Relaxed point defects in Ga2Ti2O7 (P21/c)

Each is one defect in a periodic cell, named by the atoms that it adds and removes. Nearby atoms may have rearranged, and its site needn't be the most stable one. Unless it was free, the lattice is the bulk crystal's, which may come from another functional.

Sc in place of one Ti atom (Ga16O56ScTi15, charge +1), loosely relaxed in HSE06:
88
Lattice="-1.7323 0 10.7679 9.5487 0 5.4843 -0.8662 9.8133 5.384" pbc="T T T"
O 3.16 0.045 1.926
O 0.288 1.818 1.857
Ga 1.262 1.666 3.575
O -0.082 2.767 4.411
O 5.001 2.774 4.635
O 2.836 4.917 4.593
O 2.174 2.102 5.339
O 1.347 7.727 5.536
Ga 0.749 3.059 6.183
Ti 8.556 1.017 6.273
Ga 5.985 3.088 6.318
O 0.564 4.868 6.282
Ti 3.431 1.131 6.358
O 3.606 7.011 6.393
O 5.534 4.844 6.604
O -0.629 2.167 7.18
O 2.514 0.018 7.34
O 4.621 2.177 7.316
Ti -0.348 5.975 7.255
Ga 2.205 8.025 7.275
Ti 4.66 6.012 7.533
O 7.018 2.712 7.982
O 1.638 2.846 8.056
O 0.907 7.003 8.255
O 6.028 7.099 8.277
O 3.488 4.993 8.588
Ti 8.46 3.713 8.665
O 0.243 0.07 8.889
Ga 0.207 1.879 8.929
O 5.392 0.051 8.984
Ga 5.563 1.872 8.987
O 3.234 7.69 8.974
O 0.267 9.672 9.151
Ti 2.617 3.643 9.359
O 7.633 4.974 9.518
Ti 4.578 8.674 9.846
Ga 7.166 6.699 9.905
O -1.148 2.699 10.031
O 4.015 2.671 9.981
Ga 1.81 6.911 9.981
Ti -0.899 8.644 9.959
O 1.486 5.019 10.325
O 8.457 0.147 10.648
O 6.363 2.19 10.746
O 1.312 2.289 10.65
O 3.587 9.791 10.835
O 3.411 0 10.907
O 5.74 7.616 10.875
O 0.34 7.608 11.039
O 0.446 4.856 11.285
O 4.895 4.908 11.519
Ga 5.006 3.09 11.69
O 8.009 6.907 11.658
O 2.776 7.127 11.668
Ti 2.389 1.181 11.764
Ti 7.584 1.2 11.777
Ga -0.26 3.092 11.753
Sc -0.913 6.257 12.263
Ti 4.037 6.048 12.546
Ga 6.658 7.903 12.598
O 6.724 9.726 12.589
O 6.772 0.01 12.75
O 3.625 2.22 12.702
O -1.6 4.422 12.72
Ga 1.495 8.035 12.791
O 0.815 2.74 13.383
O 5.984 2.853 13.425
O 3.037 4.906 13.481
O 5.28 6.989 13.581
O 8.199 4.842 13.722
O 0.076 7.178 13.72
O 4.562 0.06 14.296
O 7.632 7.606 14.291
Ga 4.623 1.875 14.377
Ti 2.018 3.769 14.43
O 2.457 7.611 14.426
Ti 7.097 3.76 14.632
Ti -1.504 8.605 15.076
Ga 6.169 6.795 15.331
Ti 3.613 8.743 15.336
Ga 1.023 6.745 15.411
O 6.207 4.969 15.542
O 5.663 2.215 16.066
O 4.803 7.711 16.318
O 7.203 7.315 16.906
Ga 5.735 7.998 18.016
O 6.799 7.544 19.607
O 6.875 9.638 21.451

Sc in place of one Ti atom (Ga16O56ScTi15, atomic moments summing to 0.9 μB), loosely relaxed in HSE06:
88
Lattice="-1.7323 0 10.7679 9.5487 0 5.4843 -0.8662 9.8133 5.384" pbc="T T T"
O 0.28 1.911 1.832
Ga 1.199 1.704 3.588
O -0.144 2.748 4.464
O 4.979 2.728 4.621
O 2.863 4.92 4.597
O 2.139 2.103 5.329
O 4.439 0 5.499
O 1.359 7.722 5.581
Ga 0.736 3.078 6.201
O 0.601 4.9 6.196
Ti 8.574 1.031 6.256
Ga 5.972 3.057 6.304
O 5.776 4.878 6.313
Ti 3.376 1.145 6.365
O -0.647 2.192 7.196
Ti -0.299 6.018 7.179
O 2.47 0.012 7.338
O 4.545 2.223 7.306
Ti 4.9 6.036 7.268
Ga 2.267 7.979 7.324
O 2.377 9.806 7.367
O 6.905 2.733 8.013
O 1.643 2.859 8.016
O -1.296 4.859 8.119
O 3.847 4.961 8.244
O 6.134 7.09 8.237
O 0.924 6.97 8.252
O 0.216 0.04 8.842
Ga 0.277 1.857 8.903
Ti 8.219 3.748 8.903
O 5.385 0.057 8.95
Ga 5.494 1.883 8.999
O 3.215 7.656 9.023
Ti 2.809 3.807 9.128
O 0.21 9.697 9.122
O 7.339 4.931 9.843
Ga 7.145 6.73 9.925
Ti 4.512 8.682 9.878
O -1.138 2.653 9.956
O 4.051 2.736 9.991
Ga 1.812 6.758 10.014
Ti -0.874 8.622 9.983
O 1.873 4.923 10.14
O 8.494 0.124 10.73
O 1.243 2.075 10.673
O 6.377 2.168 10.751
O 3.452 0.006 10.882
O 5.748 7.676 10.875
O 0.346 7.56 11.052
O 4.925 4.936 11.573
O 8.046 7.01 11.646
Ga -0.142 2.9 11.665
Ga 5.012 3.115 11.677
O -0.165 4.748 11.655
O 2.791 7.124 11.687
Ti 2.426 1.135 11.795
Ti 7.589 1.204 11.8
Sc -1.157 6.319 12.523
Ti 4.031 6.053 12.581
Ga 6.673 7.939 12.613
O 6.771 9.761 12.618
O 3.642 2.234 12.697
Ga 1.463 8.018 12.747
O 6.755 0.027 12.794
O -2.087 4.676 13.044
O 0.83 2.685 13.404
O 6.004 2.832 13.418
O 3.05 4.892 13.508
O 5.287 7.025 13.588
O 0.077 7.228 13.788
O 4.479 0.039 14.268
O 7.632 7.626 14.304
Ga 4.632 1.855 14.363
Ti 2.018 3.748 14.426
O 2.469 7.606 14.386
Ti 7.194 3.769 14.538
Ti -1.475 8.592 15.097
Ga 6.179 6.787 15.325
Ti 3.616 8.729 15.295
Ga 1.041 6.752 15.414
O 6.33 4.97 15.47
O 5.621 2.142 16.073
O 4.771 7.683 16.31
O 7.169 7.379 16.89
O 1.943 7.077 17.103
Ga 5.749 8.038 18.007
O 6.871 7.481 19.598
O 6.893 9.645 21.445

Sc in place of one Ti atom (Ga16O56ScTi15, charge -1), loosely relaxed in HSE06:
88
Lattice="-1.7323 0 10.7679 9.5487 0 5.4843 -0.8662 9.8133 5.384" pbc="T T T"
O 0.282 2.029 1.807
Ga 1.17 1.756 3.539
O -0.165 2.748 4.483
O 4.96 2.664 4.627
O 2.863 4.915 4.645
O 2.138 2.099 5.292
O 1.334 7.699 5.594
Ga 0.729 3.066 6.197
O 0.62 4.892 6.168
Ti 8.589 1.078 6.292
Ga 5.957 3.043 6.299
Ti 3.337 1.136 6.366
Ti -0.27 6.043 7.133
Ti 5.015 6.074 7.098
O -0.663 2.221 7.231
O 4.492 2.236 7.321
Ga 2.29 7.964 7.332
O 2.388 9.789 7.383
O 6.85 2.732 8.024
O 1.684 2.799 7.961
O -1.283 4.897 8.056
O 4.008 4.972 8.063
O 0.926 6.965 8.245
O 6.159 7.038 8.233
O 0.193 0.038 8.832
Ga 0.309 1.859 8.924
Ti 2.969 3.797 8.934
O 5.374 0.012 8.983
Ga 5.498 1.832 8.998
Ti 8.085 3.76 9.041
O 3.201 7.662 9.042
O 0.152 9.748 9.035
O -1.124 2.691 9.921
O 2.098 4.909 9.932
Ti 4.489 8.675 9.901
O 4.114 2.76 9.96
O 7.203 4.913 10.047
Ga 1.809 6.711 10.019
Ga 7.111 6.721 9.967
Ti -0.844 8.653 9.966
O 1.209 2.056 10.689
O 6.413 2.144 10.746
O 3.398 0.032 10.837
O 8.564 0.113 10.84
O 5.73 7.691 10.906
O 3.566 9.799 10.929
O 0.404 7.637 10.991
Ga -0.128 3.072 11.633
O -0.058 4.838 11.587
Ga 5.032 3.108 11.665
O 4.91 4.925 11.65
O 2.762 7.055 11.708
O 8.044 7.064 11.673
Ti 2.391 1.147 11.805
Ti 7.593 1.195 11.847
Sc -1.132 6.104 12.477
Ti 4.012 6.042 12.643
Ga 6.664 7.971 12.65
O 3.668 2.209 12.675
Ga 1.41 7.987 12.721
O 1.576 9.801 12.711
O 6.786 9.793 12.655
O 6.723 0.005 12.794
O 0.855 2.702 13.399
O 6.027 2.791 13.401
O 3.07 4.865 13.589
O 5.275 7.043 13.623
O 0.043 7.177 13.762
O 4.452 0.02 14.275
O 7.606 7.655 14.342
Ga 4.638 1.835 14.352
O 2.449 7.599 14.37
Ti 2.006 3.729 14.472
Ti 7.24 3.778 14.474
Ti -1.496 8.611 15.128
Ti 3.572 8.701 15.328
O 6.38 4.96 15.425
Ga 1.001 6.745 15.393
Ga 6.183 6.778 15.363
O 5.605 2.117 16.077
O 4.718 7.631 16.359
O 4.118 4.862 16.922
O 7.161 7.314 16.931
O 1.959 7.126 17.057
Ga 5.8 8 18.053
O 7.178 4.774 18.699
O 6.803 7.549 19.701
O 6.935 9.71 21.501
